Relaxed structures: F-43m SiC(110) on Fm-3m ScN(100)

3 cells of SiC(110) on 4 of ScN(100), with [1-10] along [011]; the film is strained by +3.5% and −2.4% in the plane and +0.7% along its normal. The learned potential PET-MAD placed the film on the substrate, for up to three pairs of terminations. DFT then relaxed up to 6 Å on each side of the interface, with the rest of the substrate held and the rest of the film rigid, and the same atoms of each slab alone.

The interface (36 C, 40 N, 40 Sc and 36 Si atoms), relaxed in r2SCAN+rVV10:
152
Lattice="3.1844 0 0 0 12.7375 0 0 0 53.76" pbc="T T F"
Sc 1.592 1.591 7.341
N 0 3.183 7.313
Sc 1.592 4.775 7.341
N 0 6.367 7.313
Sc 1.592 7.96 7.341
N 0 9.552 7.313
Sc 1.592 11.144 7.341
N 0 12.736 7.313
Sc 0.003 0 9.514
N 1.591 1.591 9.498
Sc 0.003 3.185 9.514
N 1.591 4.775 9.498
Sc 0.003 6.369 9.514
N 1.591 7.96 9.498
Sc 0.003 9.553 9.514
N 1.591 11.144 9.498
N 0 0 11.733
Sc 1.592 1.592 11.733
N 0 3.184 11.733
Sc 1.592 4.777 11.733
N 0 6.369 11.733
Sc 1.592 7.961 11.733
N 0 9.553 11.733
Sc 1.592 11.145 11.733
Sc 0 0 13.985
N 1.592 1.592 13.985
Sc 0 3.184 13.985
N 1.592 4.777 13.985
Sc 0 6.369 13.985
N 1.592 7.961 13.985
Sc 0 9.553 13.985
N 1.592 11.145 13.985
N 0 0 16.236
Sc 1.592 1.592 16.236
N 0 3.184 16.236
Sc 1.592 4.777 16.236
N 0 6.369 16.236
Sc 1.592 7.961 16.236
N 0 9.553 16.236
Sc 1.592 11.145 16.236
Sc 0 0 18.488
N 1.592 1.592 18.488
Sc 0 3.184 18.488
N 1.592 4.777 18.488
Sc 0 6.369 18.488
N 1.592 7.961 18.488
Sc 0 9.553 18.488
N 1.592 11.145 18.488
N 0 0 20.74
Sc 1.592 1.592 20.74
N 0 3.184 20.74
Sc 1.592 4.777 20.74
N 0 6.369 20.74
Sc 1.592 7.961 20.74
N 0 9.553 20.74
Sc 1.592 11.145 20.74
Sc 0 9.55 22.928
N 1.592 11.146 22.914
Sc 0 0.027 22.951
N 1.592 1.617 23.002
Sc 0 3.193 23.014
Sc 0 6.342 22.988
N 1.592 7.933 22.995
N 1.592 4.78 23.058
N 0 9.516 25.124
Sc 1.592 11.147 25.083
N 0 0.018 25.159
Sc 1.592 7.98 25.153
Sc 1.592 1.585 25.252
N 0 3.187 25.341
N 0 6.391 25.348
Sc 1.592 4.79 25.351
N 1.592 11.167 27.135
Sc 3.184 9.712 27.326
Sc 3.184 12.577 27.33
N 1.592 1.373 27.519
Sc 3.184 3.113 27.609
Sc 3.184 6.579 27.638
N 1.592 4.697 27.751
N 1.592 8.176 27.797
Si 1.592 1.272 29.436
Si 1.592 9.163 29.516
C 3.184 10.161 29.503
C 3.184 2.132 29.614
Si 1.592 5.15 29.574
C 3.184 6.079 29.689
C 1.592 12.547 30.799
Si 3.184 11.448 30.86
C 1.591 4.065 31.121
Si 3.184 7.173 31.128
C 1.592 8.19 31.094
Si 3.184 3.064 31.155
Si 1.591 0.839 32.515
C 3.184 10.447 32.523
C 3.184 1.887 32.604
Si 1.592 9.382 32.561
Si 1.592 5.129 32.656
C 3.184 6.156 32.686
Si 3.184 2.962 34.148
C 1.592 8.316 34.134
Si 3.183 11.476 34.108
C 1.591 12.524 34.101
C 1.591 4.012 34.159
Si 3.184 7.262 34.164
Si 1.591 0.866 35.686
C 3.184 1.916 35.686
Si 1.591 5.111 35.686
C 3.184 6.162 35.686
Si 1.591 9.357 35.686
C 3.184 10.408 35.686
Si 3.183 2.988 37.235
C 1.592 4.039 37.235
Si 3.183 7.234 37.235
C 1.592 8.285 37.235
Si 3.183 11.48 37.235
C 1.592 12.531 37.235
Si 1.591 0.866 38.783
C 3.184 1.916 38.783
Si 1.591 5.111 38.783
C 3.184 6.162 38.783
Si 1.591 9.357 38.783
C 3.184 10.408 38.783
Si 3.183 2.988 40.331
C 1.592 4.039 40.331
Si 3.183 7.234 40.331
C 1.592 8.285 40.331
Si 3.183 11.48 40.331
C 1.592 12.531 40.331
Si 1.592 0.864 41.877
C 3.184 1.913 41.875
Si 1.592 5.11 41.877
C 3.184 6.159 41.875
Si 1.592 9.356 41.877
C 3.184 10.404 41.875
Si 3.183 2.991 43.401
C 1.591 4.043 43.426
Si 3.183 7.237 43.401
C 1.591 8.289 43.426
Si 3.183 11.483 43.401
C 1.591 12.535 43.426
Si 1.59 0.862 45.012
C 3.183 1.887 44.982
Si 1.59 5.108 45.012
C 3.183 6.133 44.982
Si 1.59 9.354 45.012
C 3.183 10.378 44.982
Si 3.18 3.21 46.274
Si 3.18 7.456 46.274
Si 3.18 11.701 46.274
C 1.59 3.984 46.49
C 1.59 8.23 46.49
C 1.59 12.476 46.49

The strained slab of F-43m SiC(110) alone (36 C and 36 Si atoms), relaxed in r2SCAN+rVV10:
72
Lattice="3.1844 0 0 0 12.7375 0 0 0 30.24" pbc="T T F"
C 3.183 1.877 6.617
C 3.183 6.124 6.618
C 3.183 10.369 6.617
Si 1.591 1.076 6.836
Si 1.591 5.322 6.837
Si 1.591 9.568 6.836
Si 3.184 2.987 8.104
C 1.591 4.015 8.141
Si 3.183 7.234 8.104
C 1.591 8.261 8.14
Si 3.183 11.479 8.104
C 1.591 12.507 8.141
Si 1.591 0.872 9.716
C 3.183 1.925 9.7
Si 1.592 5.118 9.716
C 3.184 6.171 9.7
Si 1.591 9.364 9.716
C 3.184 10.417 9.7
Si 0 2.985 11.248
Si 0 7.231 11.248
Si 0 11.477 11.248
C 1.592 4.036 11.252
C 1.592 8.282 11.252
C 1.592 12.528 11.252
Si 1.592 0.867 12.799
C 0 1.917 12.799
Si 1.592 5.112 12.799
C 0 6.163 12.799
Si 1.592 9.358 12.799
C 0 10.409 12.799
Si 3.184 2.989 14.347
C 1.592 4.04 14.347
Si 3.184 7.235 14.347
C 1.592 8.286 14.347
Si 3.184 11.481 14.347
C 1.592 12.532 14.347
Si 1.592 0.867 15.895
C 0 1.917 15.895
Si 1.592 5.112 15.895
C 0 6.163 15.895
Si 1.592 9.358 15.895
C 0 10.409 15.895
Si 3.184 2.989 17.443
C 1.592 4.04 17.444
Si 3.184 7.235 17.443
C 1.592 8.286 17.444
Si 3.184 11.481 17.443
C 1.592 12.532 17.444
Si 1.592 0.865 18.989
C 0 1.914 18.987
Si 1.592 5.111 18.989
C 0 6.16 18.987
Si 1.592 9.357 18.989
C 0 10.405 18.987
Si 3.183 2.992 20.514
C 1.591 4.044 20.538
Si 3.183 7.238 20.514
C 1.591 8.29 20.538
Si 3.183 11.484 20.514
C 1.591 12.536 20.538
Si 1.591 0.863 22.124
C 3.183 1.888 22.095
Si 1.591 5.109 22.124
C 3.183 6.134 22.095
Si 1.591 9.355 22.124
C 3.183 10.379 22.095
Si 3.181 3.211 23.386
Si 3.181 7.457 23.386
Si 3.181 11.703 23.386
C 1.59 3.985 23.603
C 1.59 8.231 23.603
C 1.59 12.477 23.603
